Relaxed surfaces of NaSc6PtI12 (R-3)

Miller indices refer to the conventional cell with roughly a = 14.8 Å, c = 10.4 Å. A slab's termination, or an adsorbate's site, needn't be the most stable one. Unless it was free, the lattice is the bulk crystal's, which may come from another functional.

A (11-20) slab (12 I, 1 Na, 1 Pt and 6 Sc atoms, net moment 1 μB), relaxed in r2SCAN+rVV10:
20
Lattice="9.2738 0 0 3.8411 9.5974 0 0 0 23.0493" pbc="T T F"
I 2.967 4.35 7.505
I 8.506 5.871 8.583
I 9.423 1.915 9.133
Sc 11.216 6.246 9.476
I 4.677 7.238 9.746
Sc 2.756 2.923 9.987
I 5.708 3.312 10.425
Sc 8.675 4.163 10.936
I 10.222 8.679 10.91
Na 0 0 11.525
Pt 1.921 4.799 11.525
I 2.893 0.919 12.14
Sc 4.44 5.435 12.113
I 7.406 6.286 12.625
Sc 10.359 6.674 13.062
I 8.438 2.359 13.304
Sc 1.899 3.351 13.573
I 3.692 7.683 13.916
I 4.608 3.726 14.466
I 10.148 5.247 15.545

A (11-20) slab with CO added as an adsorbate (1 C, 12 I, 1 Na, 1 O, 1 Pt and 6 Sc atoms, net moment 1 μB), relaxed in r2SCAN+rVV10 with the first 13 atoms held:
22
Lattice="9.2738 0 0 3.8411 9.5974 0 0 0 23.0493" pbc="T T F"
I 2.967 4.35 6.255
I 8.506 5.871 7.333
I 9.423 1.915 7.883
Sc 11.216 6.246 8.226
I 4.677 7.238 8.496
Sc 2.756 2.923 8.737
I 5.708 3.312 9.175
Sc 8.675 4.163 9.686
I 10.222 8.679 9.66
Na 0 0 10.275
Pt 1.921 4.799 10.275
I 2.893 0.919 10.89
Sc 4.44 5.435 10.863
I 7.407 6.291 11.365
Sc 10.365 6.676 11.812
I 8.4 2.368 12.028
Sc 1.891 3.321 12.346
I 3.697 7.694 12.67
I 4.631 3.757 13.213
C 1.836 1.874 14.231
I 10.131 5.282 14.295
O 1.814 1.164 15.106

A (11-20) slab with CO added as an adsorbate (1 C, 12 I, 1 Na, 1 O, 1 Pt and 6 Sc atoms, net moment 1 μB), relaxed in r2SCAN+rVV10 with the first 13 atoms held:
22
Lattice="9.2738 0 0 3.8411 9.5974 0 0 0 23.0493" pbc="T T F"
I 2.967 4.35 6.255
I 8.506 5.871 7.333
I 9.423 1.915 7.883
Sc 11.216 6.246 8.226
I 4.677 7.238 8.496
Sc 2.756 2.923 8.737
I 5.708 3.312 9.175
Sc 8.675 4.163 9.686
I 10.222 8.679 9.66
Na 0 0 10.275
Pt 1.921 4.799 10.275
I 2.893 0.919 10.89
Sc 4.44 5.435 10.863
I 7.397 6.258 11.368
Sc 10.359 6.701 11.829
I 8.432 2.348 12.057
Sc 1.892 3.355 12.336
I 3.74 7.672 12.667
I 4.609 3.713 13.213
C 9.595 8.503 13.209
O 9.266 9.37 13.849
I 10.16 5.208 14.317

A (11-20) slab with CO added as an adsorbate (1 C, 12 I, 1 Na, 1 O, 1 Pt and 6 Sc atoms, net moment 1 μB), relaxed in r2SCAN+rVV10 with the first 13 atoms held:
22
Lattice="9.2738 0 0 3.8411 9.5974 0 0 0 23.0493" pbc="T T F"
I 2.967 4.35 6.255
I 8.506 5.871 7.333
I 9.423 1.915 7.883
Sc 11.216 6.246 8.226
I 4.677 7.238 8.496
Sc 2.756 2.923 8.737
I 5.708 3.312 9.175
Sc 8.675 4.163 9.686
I 10.222 8.679 9.66
Na 0 0 10.275
Pt 1.921 4.799 10.275
I 2.893 0.919 10.89
Sc 4.44 5.435 10.863
I 7.407 6.26 11.367
Sc 10.367 6.702 11.835
I 8.435 2.347 12.057
Sc 1.897 3.353 12.322
I 3.739 7.674 12.665
I 4.614 3.718 13.208
O 9.526 8.603 13.2
C 8.998 9.44 13.752
I 10.17 5.21 14.307
